Relaxed structures: I41/amd Sn(101) on Pm-3m NdB6(111)

6 cells of Sn(101) on 4 of NdB6(111), with [010] along [10-1]; the film is strained by +1.3% and −0.1% in the plane and −0.5% along its normal. The learned potential PET-MAD placed the film on the substrate, for up to three pairs of terminations. DFT then relaxed up to 6 Å on each side of the interface, with the rest of the substrate held and the rest of the film rigid, and the same atoms of each slab alone.

The interface (B120Nd20Sn60), relaxed in r2SCAN+rVV10:
200
Lattice="5.8326 0 0 0 20.2046 0 0 0 38.4" pbc="T T F"
B 0.806 0.465 7.167
B 5.028 0.463 7.173
B 2.919 4.123 7.17
B 2.112 5.514 7.173
B 3.723 5.516 7.167
B 0.003 9.175 7.17
B 0.806 10.567 7.167
B 5.028 10.566 7.173
B 2.919 14.226 7.17
B 2.112 15.617 7.173
B 3.723 15.618 7.167
B 0.003 19.277 7.17
Nd 5.826 3.367 7.583
Nd 2.909 8.418 7.583
Nd 5.826 13.469 7.583
Nd 2.909 18.52 7.583
B 2.059 1.19 7.912
B 3.775 1.189 7.913
B 2.917 2.672 7.908
B 0.859 6.24 7.913
B 4.975 6.241 7.912
B 0 7.724 7.908
B 2.059 11.292 7.912
B 3.775 11.291 7.913
B 2.917 12.775 7.908
B 0.859 16.343 7.913
B 4.975 16.343 7.912
B 0 17.826 7.908
B 2.916 0.687 9.394
B 2.05 2.186 9.391
B 3.78 2.185 9.393
B -0.001 5.738 9.394
B 0.864 7.236 9.393
B 4.966 7.237 9.391
B 2.916 10.789 9.394
B 2.05 12.288 9.391
B 3.78 12.287 9.393
B -0.001 15.84 9.394
B 0.864 17.338 9.393
B 4.966 17.339 9.391
Nd 2.919 5.046 9.947
Nd 0.002 10.098 9.947
Nd 2.919 15.149 9.947
Nd 0.002 20.2 9.947
B 0.876 2.863 10.371
B 4.954 2.863 10.372
B 5.83 4.383 10.373
B 2.037 7.915 10.372
B 3.792 7.914 10.371
B 2.913 9.434 10.373
B 0.876 12.966 10.371
B 4.954 12.966 10.372
B 5.83 14.485 10.373
B 2.037 18.017 10.372
B 3.792 18.017 10.371
B 2.913 19.536 10.373
B 0.001 2.361 11.814
B 0.872 3.872 11.813
B 4.959 3.873 11.814
B 2.917 7.412 11.814
B 2.043 8.924 11.814
B 3.788 8.923 11.813
B 0.001 12.463 11.814
B 0.872 13.974 11.813
B 4.959 13.975 11.814
B 2.917 17.514 11.814
B 2.043 19.026 11.814
B 3.788 19.025 11.813
Nd 2.916 1.684 12.333
Nd 0 6.735 12.333
Nd 2.916 11.786 12.333
Nd 0 16.837 12.333
B 5.83 1.013 12.776
B 2.038 4.545 12.78
B 3.79 4.545 12.78
B 2.913 6.062 12.78
B 0.877 9.601 12.775
B 4.959 9.598 12.771
B 0.001 11.116 12.776
B 2.041 14.647 12.779
B 3.793 14.647 12.782
B 2.917 16.165 12.78
B 0.872 19.699 12.772
B 4.954 19.704 12.774
B 0.88 0.501 14.199
B 4.959 0.505 14.213
B 2.915 4.032 14.212
B 2.036 5.554 14.211
B 3.79 5.554 14.21
B 0.001 9.091 14.199
B 0.872 10.607 14.213
B 4.951 10.604 14.199
B 2.915 14.134 14.212
B 2.04 15.657 14.21
B 3.795 15.656 14.211
B 5.83 19.193 14.199
Nd 5.823 3.363 14.712
Nd 0.008 13.465 14.713
Nd 2.913 8.401 14.775
Nd 2.918 18.504 14.774
B 2.046 1.159 15.17
B 3.797 1.171 15.189
B 2.915 2.679 15.173
B 0.873 6.238 15.176
B 4.953 6.239 15.17
B 5.829 7.75 15.16
B 2.034 11.273 15.19
B 3.785 11.261 15.171
B 2.916 12.781 15.173
B 0.878 16.341 15.17
B 4.958 16.34 15.176
B 0.001 17.853 15.16
B 2.901 0.658 16.639
B 2.024 2.179 16.604
B 3.769 2.175 16.643
B 5.819 5.746 16.621
B 0.866 7.256 16.622
B 4.95 7.267 16.607
B 2.929 10.76 16.64
B 2.061 12.278 16.643
B 3.806 12.281 16.605
B 0.012 15.848 16.621
B 0.88 17.369 16.607
B 4.965 17.358 16.622
Nd 0.037 0.014 16.985
Nd 5.795 10.116 16.985
Nd 2.888 5.076 17.058
Nd 2.943 15.18 17.056
B 5.793 4.318 17.408
B 0.036 14.421 17.41
B 0.806 2.879 17.461
B 4.966 2.892 17.515
B 2.091 7.919 17.502
B 2.924 9.375 17.549
B 0.864 12.994 17.517
B 5.024 12.981 17.462
B 3.739 18.022 17.5
B 2.906 19.477 17.547
B 3.768 7.91 17.576
B 2.062 18.013 17.575
Sn 4.382 6.769 19.705
Sn 1.443 16.868 19.703
Sn 1.454 3.263 19.764
Sn 1.702 9.631 19.816
Sn 4.37 13.368 19.767
Sn 4.128 19.753 19.812
Sn 4.389 3.734 19.964
Sn 1.442 6.702 20.024
Sn 1.435 13.835 19.956
Sn 4.382 16.825 20.042
Sn 1.267 0.311 20.303
Sn 4.563 10.414 20.297
Sn 4.325 1.61 22.308
Sn 1.501 11.714 22.306
Sn 1.475 4.94 22.438
Sn 4.413 8.235 22.385
Sn 4.349 15.04 22.439
Sn 1.413 18.334 22.385
Sn 4.395 5.208 22.927
Sn 1.429 15.308 22.926
Sn 1.421 1.929 22.998
Sn 1.489 8.691 23.006
Sn 4.405 12.029 22.997
Sn 4.337 18.789 23.001
Sn 4.372 3.091 25.095
Sn 1.455 6.458 25.095
Sn 4.372 9.826 25.095
Sn 1.455 13.193 25.095
Sn 4.372 16.56 25.095
Sn 1.455 19.928 25.095
Sn 4.37 0.129 25.798
Sn 1.454 3.496 25.798
Sn 4.37 6.864 25.798
Sn 1.454 10.231 25.798
Sn 4.37 13.599 25.798
Sn 1.454 16.966 25.798
Sn 1.455 1.276 27.94
Sn 4.371 4.644 27.94
Sn 1.455 8.011 27.94
Sn 4.371 11.378 27.94
Sn 1.455 14.746 27.94
Sn 4.371 18.113 27.94
Sn 4.37 1.663 28.549
Sn 1.454 5.03 28.549
Sn 4.37 8.398 28.549
Sn 1.454 11.765 28.549
Sn 4.37 15.133 28.549
Sn 1.454 18.5 28.549
Sn 1.464 2.772 30.623
Sn 4.38 6.14 30.623
Sn 1.464 9.507 30.623
Sn 4.38 12.875 30.623
Sn 1.464 16.242 30.623
Sn 4.38 19.61 30.623
Sn 4.377 3.242 31.16
Sn 1.461 6.61 31.16
Sn 4.377 9.977 31.16
Sn 1.461 13.345 31.16
Sn 4.377 16.712 31.16
Sn 1.461 20.079 31.16

The strained slab of I41/amd Sn(101) alone (Sn60), relaxed in r2SCAN+rVV10:
60
Lattice="5.8326 0 0 0 20.2046 0 0 0 25.6" pbc="T T F"
Sn 1.456 3.197 7.202
Sn 4.371 6.565 7.202
Sn 1.456 9.933 7.201
Sn 4.373 13.3 7.202
Sn 1.459 16.668 7.202
Sn 4.375 20.035 7.202
Sn 1.459 0.299 7.568
Sn 4.373 3.667 7.568
Sn 1.455 7.035 7.569
Sn 4.372 10.402 7.569
Sn 1.457 13.77 7.567
Sn 4.376 17.137 7.569
Sn 4.374 1.587 9.714
Sn 1.456 4.953 9.715
Sn 4.372 8.321 9.714
Sn 1.456 11.689 9.714
Sn 4.374 15.055 9.715
Sn 1.459 18.423 9.715
Sn 1.458 1.918 10.248
Sn 4.372 5.285 10.248
Sn 1.456 8.653 10.248
Sn 4.372 12.02 10.248
Sn 1.458 15.388 10.248
Sn 4.375 18.755 10.248
Sn 4.375 3.111 12.437
Sn 1.459 6.479 12.437
Sn 4.375 9.846 12.437
Sn 1.459 13.213 12.437
Sn 4.375 16.581 12.437
Sn 1.459 19.948 12.437
Sn 4.373 0.149 13.14
Sn 1.457 3.517 13.14
Sn 4.373 6.884 13.14
Sn 1.457 10.252 13.14
Sn 4.373 13.619 13.14
Sn 1.457 16.987 13.14
Sn 1.458 1.297 15.282
Sn 4.374 4.664 15.282
Sn 1.458 8.031 15.282
Sn 4.374 11.399 15.282
Sn 1.458 14.766 15.282
Sn 4.374 18.134 15.282
Sn 4.373 1.683 15.891
Sn 1.457 5.051 15.891
Sn 4.373 8.418 15.891
Sn 1.457 11.786 15.891
Sn 4.373 15.153 15.891
Sn 1.457 18.52 15.891
Sn 1.467 2.793 17.965
Sn 4.383 6.16 17.965
Sn 1.467 9.528 17.965
Sn 4.383 12.895 17.965
Sn 1.467 16.263 17.965
Sn 4.383 19.63 17.965
Sn 4.38 3.263 18.502
Sn 1.464 6.63 18.502
Sn 4.38 9.998 18.502
Sn 1.464 13.365 18.502
Sn 4.38 16.732 18.502
Sn 1.464 20.1 18.502
